Relaxed structures from a DFT study of an O vacancy near the interface of amorphous Al2O3 on amorphous InGaZn4O7

They can include metastable forms and reference structures, such as a clean host or a free molecule. Learned potentials proposed many of the starting structures, and made any amorphous part.

A periodic cell (Al52Ga11In11O154Zn44), relaxed in HSE06:
272
Lattice="11 0 0 0 11 0 0 0 25.5228" pbc="T T T"
Al 3.624 1.349 0.026
Zn 3.572 4.396 0.043
Zn 0.554 1.34 0.202
O 5.52 3.89 0.171
O 8.56 7.762 0.169
Al 10.69 4.584 0.332
Zn 2.232 6.997 0.382
Zn 10.513 7.902 0.417
Zn 5.086 8.632 0.368
Ga 6.641 0.498 0.505
O 7.003 9.73 0.57
In 7.569 5.819 0.667
O 3.2 8.855 0.772
Zn 8.607 2.289 1.425
O 2.99 5.617 1.416
O 6 7.197 1.417
O 3.963 1.849 1.685
O 10.42 1.543 1.828
O 6.866 1.352 2.11
O 7.752 3.973 2.06
O 10.857 4.475 2.114
O 0.866 7.603 2.074
In 7.733 8.447 2.108
In 5.699 3.187 2.287
Zn 4.457 6.507 2.384
O 8.64 6.578 2.535
Zn 1.357 5.693 2.558
Zn 2.355 8.918 2.619
Zn 10.714 10.885 2.816
Ga 3.047 0.968 3.044
O 9.518 9.347 2.96
O 1.672 10.7 3.014
Zn 0.317 2.788 3.151
O 4.828 4.854 3.326
Zn 10.485 7.683 3.511
In 8.913 4.82 3.632
O 3.783 7.911 3.608
O 6.939 9.558 3.645
O 2.166 2.463 3.757
O 4.384 0.013 3.85
Zn 6.302 0.629 3.862
O 5.563 2.507 4.364
O 1.919 5.485 4.435
Zn 5.26 8.937 4.451
Ga 8.624 9.974 4.608
O 10.168 3.377 4.68
In 3.356 3.871 4.698
O 10.245 0.147 4.788
Zn 5.719 5.713 4.837
O 0.91 8.408 4.82
O 9.941 6.302 4.996
Zn 2.579 7.324 5.054
O 7.555 5.017 5.272
Zn 0.979 10.349 5.278
O 7.652 0.379 5.378
O 6.307 7.362 5.574
Zn 4.234 0.482 5.729
In 0.353 4.817 5.728
O 8.895 8.604 5.821
Zn 9.373 1.554 5.89
Ga 8.085 6.837 5.909
O 4.65 4.612 6.09
O 2.388 0.281 6.245
In 6.39 3.231 6.182
O 5.018 9.723 6.214
In 10.751 7.929 6.544
O 1.817 3.592 6.594
O 3.198 7.732 6.83
Zn 6.586 10.754 6.907
O 5.37 1.435 7.051
Zn 1.507 1.735 7.112
O 8.118 2.449 7.118
Zn 5.269 8.078 7.243
O 0.534 6.18 7.372
O 0.714 9.504 7.403
Zn 2.763 9.586 7.421
O 10.657 1.494 7.587
O 8.627 6.813 7.732
Zn 4.52 5.039 8.046
O 6.176 4.03 8.247
Zn 2.427 6.608 8.177
O 6.691 9.58 8.443
Zn 9.589 2.818 8.471
Ga 2.266 4.05 8.466
Zn 4.202 1.161 8.583
O 5.472 6.677 8.565
Zn 10.989 10.827 8.584
Zn 6.902 2.313 8.773
Zn 7.29 5.562 8.827
O 2.584 2.209 8.86
Zn 10.333 5.678 8.947
O 3.807 10.277 8.933
In 8.252 8.429 9.088
O 8.868 4.413 9.329
O 0.693 4.21 9.439
O 9.444 10.059 9.606
O 2.407 7.573 9.811
O 5.648 1.367 9.959
O 8.504 1.995 10.058
Zn 5.651 10.174 10.095
O 1.147 10.927 10.176
O 10.46 7.104 10.262
O 7.493 7.01 10.405
Zn 5.439 7.149 10.433
Ga 8.512 0.297 10.739
In 2.818 9.542 10.66
In 2.128 1.666 10.886
Ga 1.124 7.17 11.026
Ga 8.443 3.636 11.095
O 4.72 8.77 11.244
Zn 10.738 9.833 11.247
Ga 5.402 2.465 11.399
O 6.637 3.86 11.407
Zn 0.42 4.37 11.361
O 7.137 10.342 11.361
O 3.691 3.15 11.452
Zn 8.984 6.93 11.688
O 3.426 0.277 11.797
O 9.6 4.902 11.838
O 1.204 8.764 11.952
O 9.773 0.304 12.066
O 0.699 2.594 12.093
Zn 3.474 4.941 12.076
O 4.982 6.111 12.101
O 1.653 5.759 12.164
O 9.408 8.631 12.606
Zn 6.552 5.27 12.835
O 8.532 2.602 12.917
Ga 10.205 1.806 12.983
Zn 4.748 7.869 13.027
Zn 7.76 9.578 13.021
O 5.607 1.634 13.158
Al 4.061 0.53 13.39
Zn 0.048 8.643 13.631
O 8.045 6.241 13.654
Zn 9.715 5.301 13.78
O 2.995 7.551 13.906
Ga 7.162 2.383 14.124
Zn 1.513 2.751 14.127
O 2.848 4.494 14.149
Al 1.944 6.113 14.091
O 6.378 8.358 14.117
O 3.117 1.668 14.246
Zn 4.372 3.141 14.223
O 0.21 6.791 14.263
O 4.238 10.008 14.346
O 0.11 1.307 14.431
O 10.8 3.945 14.433
O 6.236 4.031 14.387
O 7.244 10.674 14.613
O 1.259 9.697 14.787
Al 7.595 7.337 14.994
Al 2.857 8.95 14.952
Al 5.812 9.798 15.258
Al 0.378 0.045 15.543
O 7.834 1.9 15.801
O 9.046 7.861 15.885
Al 8.147 0.191 16.008
O 4.363 5.704 16.04
O 1.777 5.958 15.966
O 9.74 10.45 15.978
Al 5.935 4.801 16.077
Al 0.171 6.775 16.063
O 4.611 3.251 16.213
Al 10.877 3.894 16.155
Al 3 4.465 16.17
O 6.809 6.407 16.238
O 1.589 3.267 16.263
O 5.364 0.19 16.566
O 3.177 8.422 16.591
O 10.133 5.492 16.658
O 6.346 8.914 16.707
O 0.96 0.565 17.033
O 7.431 4.195 16.993
Al 9.752 9.001 16.99
O 0.36 8.241 17.068
Al 4.887 1.79 17.171
O 9.912 2.965 17.233
Al 1.67 2.012 17.531
Al 8.022 2.585 17.518
Al 3.556 6.509 17.453
Al 8.592 5.381 17.585
O 7.758 10.977 17.742
Al 6.445 7.473 17.805
Al 1.94 8.672 17.846
O 3.323 1.538 17.97
O 3.086 4.763 17.953
Al 6.099 10.248 17.989
O 6.223 2.362 18.232
O 5.053 6.574 18.464
O 7.798 6.61 18.585
O 2.436 7.214 18.635
O 9.515 9.438 18.691
O 1.132 2.956 18.919
O 2.23 10.053 18.852
O 8.857 1.893 19.035
Al 10.243 3.09 19.095
O 9.178 4.573 19.131
O 6.006 8.83 19.092
Al 8.964 0.14 19.242
O 5.114 0.147 19.33
Al 3.35 0.345 19.275
Al 2.535 4.2 19.505
Al 5.77 3.111 19.743
O 3.972 3.121 20.11
O 6.472 4.705 20.076
O 1.152 5.301 20.076
Al 5.21 5.939 20.104
Al 10.026 8.509 20.084
Al 8.194 5.635 20.175
O 0.751 8.419 20.16
O 10.692 0.258 20.274
Al 2.044 6.967 20.344
Al 1.195 10.155 20.439
O 9.351 7.003 20.482
O 3.585 5.585 20.643
Al 5.064 8.646 20.58
O 7.781 10.832 20.562
O 2.464 0.424 20.805
Al 6.128 0.354 20.877
O 10.558 3.03 20.932
O 3.335 8.333 20.982
O 5.921 2.076 21.161
O 5.875 7.164 21.204
Al 0.584 4.366 21.427
Al 10.76 1.435 21.673
O 9.533 9.196 21.655
O 5.312 9.994 21.66
Al 4.269 2.639 21.855
O 2.204 3.765 22.037
O 8.381 5.558 22.037
O 1.849 6.643 22.141
Al 9.039 7.302 22.203
Al 8.426 10.5 22.233
O 0.957 10.086 22.371
O 9.249 1.142 22.532
Al 3.294 5.336 22.515
Al 2.359 0.329 22.597
O 3.972 1.154 22.775
O 4.726 4.086 22.821
Al 2.995 8.067 22.753
O 1.079 1.63 22.929
O 6.851 0.328 22.985
O 10.793 4.813 22.96
O 7.644 7.939 23.016
Al 5.988 7.218 23.095
O 4.225 6.824 23.165
Al 8.961 4.589 23.349
O 10.451 7.497 23.275
O 7.562 3.384 23.403
Al 10.626 9.313 23.376
Al 5.076 10.565 23.385
O 3.27 9.845 23.479
Al 7.907 1.665 23.552
Al 0.835 6.357 23.657
Al 1.653 3.271 23.771
O 8.973 9.954 23.897
Al 6.048 4.218 24.012
O 2.281 5.09 24.08
O 5.76 8.868 24.087
O 6.547 5.878 24.217
O 1.95 7.869 24.217
Al 7.707 8.896 24.556
O 3.026 2.743 24.756
Al 2.124 9.575 24.996
O 5.053 0.411 25.073
O 0.4 3.165 25.097
O 9.079 4.744 25.125
O 0.305 9.534 25.082
O 8.01 1.473 25.272
O 0.348 6.149 25.416
O 2.174 0.33 25.462

A periodic cell (Al52Ga11In11O155Zn44), relaxed in r2SCAN:
273
Lattice="11 0 0 0 11 0 0 0 25.5228" pbc="T T T"
O 2.163 0.304 0.01
Al 3.602 1.335 0.075
Zn 3.567 4.342 0.076
O 5.517 3.877 0.172
Zn 2.367 6.853 0.196
O 8.565 7.754 0.164
Zn 0.539 1.313 0.263
Al 10.686 4.571 0.338
Zn 10.543 7.886 0.44
Zn 5.078 8.625 0.361
Ga 6.645 0.514 0.502
In 7.555 5.815 0.642
O 7.016 9.744 0.562
O 3.19 8.783 0.747
Zn 8.613 2.324 1.433
O 2.986 5.597 1.44
O 6.002 7.192 1.419
O 3.915 1.891 1.731
O 10.402 1.566 1.871
O 6.863 1.381 2.112
O 7.752 4.025 2.061
O 10.848 4.478 2.124
O 0.761 7.635 2.117
In 7.742 8.461 2.08
In 5.697 3.219 2.29
Zn 4.448 6.531 2.392
Zn 1.313 5.758 2.539
Zn 2.296 8.87 2.549
O 8.71 6.662 2.591
O 1.686 10.656 3
Zn 10.722 10.994 3.006
Ga 3.025 0.951 3.08
O 9.479 9.489 3.139
Zn 0.295 2.79 3.222
O 4.85 4.894 3.345
In 8.927 4.866 3.65
Zn 10.429 7.724 3.575
O 3.719 7.913 3.598
O 6.801 9.529 3.589
O 4.398 0.012 3.852
Zn 6.282 0.682 3.851
O 2.143 2.414 3.899
O 5.548 2.53 4.381
O 1.925 5.505 4.419
Zn 5.104 9.01 4.424
Ga 8.343 9.825 4.616
O 10.201 3.497 4.712
In 3.388 3.894 4.691
O 10.791 0.662 4.898
Zn 5.728 5.774 4.859
O 0.87 8.357 4.897
O 9.892 6.375 5.09
Zn 2.574 7.316 5.096
O 7.74 0.409 5.306
O 7.548 5.012 5.293
Zn 1.117 10.23 5.27
O 6.37 7.391 5.593
Zn 4.301 0.546 5.748
In 0.365 4.918 5.76
O 8.859 8.685 5.911
Zn 9.395 1.507 5.971
Ga 8.119 6.842 5.982
O 4.638 4.669 6.112
O 2.476 0.277 6.221
Zn 1.184 1.719 6.229
In 6.456 3.267 6.194
O 5.135 9.789 6.19
O 1.814 3.57 6.584
In 10.709 7.984 6.689
O 3.271 7.772 6.83
Zn 6.674 10.842 6.95
O 5.439 1.471 7.052
O 8.179 2.428 7.145
Zn 5.381 8.184 7.253
O 0.601 6.204 7.436
O 0.778 9.554 7.447
Zn 2.811 9.632 7.457
O 10.774 1.568 7.588
O 8.786 6.91 7.776
Zn 4.683 5.105 8.015
O 6.271 4.055 8.218
Zn 2.397 6.771 8.218
O 6.798 9.615 8.425
Zn 9.735 2.891 8.536
Ga 1.969 3.704 8.459
O 5.594 6.765 8.536
Zn 4.235 1.182 8.565
Zn 0.179 10.976 8.625
Zn 7.007 2.358 8.802
Zn 7.31 5.643 8.885
O 3.908 10.286 8.923
Zn 10.272 5.724 8.954
O 2.713 2.18 9.078
O 3.077 5.074 9.087
In 8.392 8.55 9.221
O 8.806 4.479 9.329
O 0.41 4.009 9.375
O 9.61 10.183 9.653
O 2.396 7.739 9.836
O 5.725 1.381 9.94
O 8.595 2.05 10.06
Zn 5.731 10.24 10.072
O 10.452 7.168 10.237
O 1.234 10.991 10.273
O 7.546 7.078 10.43
Zn 5.537 7.298 10.39
In 2.888 9.616 10.695
Ga 8.624 0.375 10.792
Ga 1.105 7.273 11.03
In 2.21 1.715 11.054
Ga 8.46 3.682 11.096
Zn 3.48 5.106 11.164
O 6.639 3.907 11.319
Zn 0.45 4.399 11.332
O 4.803 8.855 11.259
O 7.277 10.279 11.274
Ga 5.467 2.459 11.393
Zn 10.844 10.013 11.386
O 3.804 3.228 11.687
Zn 9.007 6.941 11.736
O 3.547 0.313 11.826
O 9.648 4.941 11.819
O 4.948 6.138 11.916
O 1.724 5.777 12.018
O 1.223 8.814 12.03
O 9.809 0.431 12.184
O 0.752 2.685 12.17
O 9.426 8.64 12.638
Zn 6.485 5.308 12.736
O 8.473 2.65 12.867
Zn 4.751 7.829 12.975
Zn 7.771 9.576 13.005
O 5.702 1.58 13.113
Ga 10.203 1.998 13.131
Al 4.172 0.534 13.43
O 8.021 6.219 13.589
Zn 0.037 8.58 13.669
Zn 9.689 5.27 13.773
Zn 4.288 3.314 13.904
O 3.023 7.528 13.864
Al 2.01 6.075 14.004
Ga 7.124 2.432 14.097
O 6.354 8.302 14.093
Zn 1.593 2.673 14.161
O 2.705 4.436 14.223
O 0.231 6.66 14.214
O 3.236 1.676 14.28
O 6.179 4.073 14.293
O 4.246 9.974 14.329
O 0.231 1.233 14.4
O 10.517 3.708 14.388
O 7.231 10.608 14.591
O 1.252 9.612 14.825
Al 2.875 8.914 14.93
Al 7.588 7.294 14.952
Al 5.805 9.739 15.237
Al 0.38 10.986 15.542
O 7.805 1.881 15.742
O 9.053 7.815 15.83
O 9.725 10.415 15.944
Al 8.139 0.175 15.957
Al 5.889 4.757 16.022
O 4.356 5.7 15.986
O 1.836 6.021 15.988
Al 0.192 6.705 16.044
O 4.593 3.252 16.119
Al 10.754 3.765 16.104
Al 2.985 4.422 16.118
O 1.494 3.253 16.246
O 6.847 6.352 16.223
O 5.334 0.156 16.532
O 10.101 5.411 16.573
O 3.195 8.414 16.581
O 6.363 8.887 16.692
O 0.916 0.52 17.05
O 7.389 4.134 16.955
Al 9.735 8.959 16.956
Al 4.832 1.785 17.06
O 0.334 8.188 17.059
O 9.853 2.843 17.233
Al 3.497 6.49 17.376
Al 1.615 1.99 17.512
Al 7.955 2.518 17.51
Al 8.519 5.377 17.5
O 7.738 0.014 17.707
Al 6.413 7.451 17.785
Al 1.927 8.649 17.814
O 3.287 1.533 17.917
O 3.074 4.716 17.91
Al 6.077 10.242 17.958
O 6.154 2.32 18.182
O 5.011 6.558 18.422
O 7.771 6.597 18.562
O 2.414 7.189 18.613
O 9.475 9.425 18.657
O 2.214 10.03 18.83
O 1.09 2.927 18.913
O 8.774 1.899 19.091
Al 10.188 3.07 19.087
O 9.16 4.571 19.063
O 5.988 8.82 19.072
Al 8.933 0.136 19.226
Al 3.321 0.343 19.231
O 5.078 0.121 19.311
Al 2.5 4.17 19.455
Al 5.729 3.088 19.693
O 6.442 4.682 20.036
Al 9.997 8.493 20.05
O 3.929 3.096 20.095
O 1.133 5.278 20.056
Al 8.179 5.611 20.129
Al 5.182 5.926 20.062
O 0.724 8.4 20.143
O 10.67 0.247 20.255
Al 2.019 6.947 20.318
Al 1.178 10.136 20.41
O 9.339 6.978 20.454
O 7.747 10.806 20.548
O 3.565 5.573 20.633
Al 5.038 8.641 20.558
Al 6.092 0.337 20.834
O 2.445 0.416 20.779
O 10.524 3.029 20.932
O 3.305 8.335 20.965
O 5.902 2.061 21.128
O 5.842 7.15 21.184
Al 0.568 4.355 21.417
O 9.505 9.179 21.63
Al 10.738 1.427 21.657
O 5.3 9.981 21.659
Al 4.262 2.623 21.834
O 8.356 5.539 22.012
O 2.176 3.763 22.063
O 1.822 6.623 22.128
Al 9.011 7.291 22.172
Al 8.398 10.487 22.215
O 0.95 10.053 22.35
O 9.229 1.129 22.515
Al 3.278 5.328 22.504
Al 2.348 0.312 22.569
Al 2.959 8.075 22.727
O 3.962 1.141 22.762
O 4.709 4.074 22.81
O 1.065 1.605 22.922
O 6.834 0.321 23.014
O 10.778 4.809 22.958
O 7.622 7.926 23.002
Al 5.961 7.215 23.074
O 4.194 6.834 23.165
Al 8.945 4.578 23.329
O 10.413 7.485 23.265
O 7.545 3.374 23.397
Al 10.609 9.302 23.364
Al 5.065 10.574 23.384
O 3.252 9.847 23.488
Al 7.903 1.656 23.555
Al 0.786 6.35 23.633
Al 1.64 3.236 23.777
O 8.96 9.945 23.88
Al 6.03 4.207 23.996
O 2.293 5.095 24.107
O 5.752 8.868 24.092
O 6.517 5.873 24.205
O 1.907 7.872 24.188
Al 7.698 8.891 24.539
O 3.021 2.714 24.761
Al 2.102 9.559 25.005
O 5.034 0.41 25.103
O 0.392 3.138 25.111
O 9.075 4.739 25.115
O 0.283 9.532 25.076
O 8.026 1.488 25.284
O 0.359 6.137 25.418
